Relaxed structures: P63/mmc Os(0001) on P63/mmc Re(0001)

1 cell of Os(0001) on 1 of Re(0001), with [1-210] along [11-20]; the film is strained by +0.8% and +0.8% in the plane and −0.2% along its normal. The learned potential PET-MAD placed the film on the substrate, for up to three pairs of terminations. DFT then relaxed up to 6 Å on each side of the interface, with the rest of the substrate held and the rest of the film rigid, and the same atoms of each slab alone.

The interface (Os6Re6), relaxed in r2SCAN+rVV10:
12
Lattice="2.751 0 0 -1.3755 2.3824 0 0 0 38.4" pbc="T T F"
Re 0 1.589 7.241
Re 1.375 0.795 9.359
Re 0 1.588 11.621
Re 1.378 0.793 13.807
Re 0 1.589 16.068
Re 1.379 0.793 18.269
Os 0.003 1.587 20.457
Os 1.377 0.794 22.598
Os 0.013 1.582 24.738
Os 1.37 0.798 26.894
Os -0.005 1.595 29.067
Os 1.369 0.802 31.144

The strained slab of P63/mmc Os(0001) alone (Os6), relaxed in r2SCAN+rVV10:
6
Lattice="2.751 0 0 -1.3755 2.3824 0 0 0 24" pbc="T T F"
Os 0.019 1.581 6.706
Os 1.392 0.789 8.764
Os 0.023 1.579 10.904
Os 1.382 0.795 13.073
Os 0.007 1.592 15.246
Os 1.381 0.799 17.323
